Relaxed structures from a DFT study of gaseous As(SH); name: (sulfanyl)arsenic

They can include metastable forms and fragments. An ion may have rearranged or come apart. Learned potentials proposed many of the starting structures.

The neutral form of As(SH) (1 As, 1 H and 1 S atoms, triplet), relaxed in ωB97X-D3(BJ):
3
pbc="F F F"
As 0.068 -1.262 -0.939
S -0.42 0.127 0.687
H 0.352 1.134 0.252

The cation of As(SH) (1 As, 1 H and 1 S atoms, charge +1, doublet), relaxed in ωB97X-D3(BJ):
3
pbc="F F F"
As 0.067 -1.189 -0.925
S -0.402 0.062 0.66
H 0.335 1.128 0.265

The anion of As(SH) (1 As, 1 H and 1 S atoms, charge -1, doublet), relaxed in ωB97X-D3(BJ):
3
pbc="F F F"
As 0.1 -1.31 -1.005
S -0.411 0.108 0.654
H 0.311 1.203 0.351
